Relaxed point defects in CsCdAs (P63/mmc)

Each is one defect in a periodic cell, named by the atoms that it adds and removes. Nearby atoms may have rearranged, and its site needn't be the most stable one. Unless it was free, the lattice is the bulk crystal's, which may come from another functional.

One Cd vacancy (As24Cd23Cs24, net moment 0.6 μB), relaxed in r2SCAN:
71
Lattice="0 0 11.6573 13.728 7.9259 0 -13.728 7.9259 0" pbc="T T T"
Cs -9.13 7.912 0.001
Cs 0 7.95 0.001
Cs 9.13 7.912 0.001
Cd -2.279 1.325 2.914
Cd 2.279 1.325 2.914
As 0 2.641 2.914
Cd -9.136 5.287 2.914
Cd -4.528 5.255 2.914
Cd 0 5.272 2.914
Cd 4.528 5.255 2.914
Cd 9.136 5.287 2.914
As -11.429 6.615 2.914
As -6.834 6.587 2.914
As -2.273 6.607 2.914
As 2.273 6.607 2.914
As 6.834 6.587 2.914
As 11.429 6.615 2.914
Cd -6.86 9.231 2.914
Cd 6.86 9.231 2.914
Cd -2.276 9.257 2.914
Cd 2.276 9.257 2.914
As -9.157 10.552 2.914
As -4.576 10.567 2.914
As 0 10.602 2.914
As 4.576 10.567 2.914
As 9.157 10.552 2.914
Cd 0 13.265 2.914
Cs -6.826 3.944 5.832
Cs 6.826 3.944 5.832
Cs -9.13 7.912 5.827
Cs -4.541 7.9 5.831
Cs 0 7.95 5.828
Cs 4.541 7.9 5.831
Cs 9.13 7.912 5.827
Cs -2.284 11.93 5.831
Cs 2.284 11.93 5.831
Cs 0 0.167 6.001
Cs -2.144 3.879 5.999
Cs 2.144 3.879 5.999
As -9.119 5.266 8.743
As -4.547 5.266 8.743
As 0 5.322 8.743
As 4.547 5.266 8.743
As 9.119 5.266 8.743
Cd -11.391 6.626 8.743
Cd -6.833 6.586 8.743
Cd -2.244 6.635 8.743
Cd 2.244 6.635 8.743
Cd 6.833 6.586 8.743
Cd 11.391 6.626 8.743
As -11.407 9.226 8.743
As -6.833 9.225 8.743
As 6.833 9.225 8.743
As 11.407 9.226 8.743
As -2.285 9.282 8.743
As 2.285 9.282 8.743
Cd -9.148 10.513 8.743
Cd 9.148 10.513 8.743
Cd -4.576 10.566 8.743
Cd 0 10.602 8.743
Cd 4.576 10.566 8.743
As 0 13.241 8.743
Cs 0 0.167 11.485
Cs -2.144 3.879 11.487
Cs 2.144 3.879 11.487
Cs -6.826 3.944 11.654
Cs 6.826 3.944 11.654
Cs -4.541 7.9 11.655
Cs 4.541 7.9 11.655
Cs -2.284 11.93 11.655
Cs 2.284 11.93 11.655
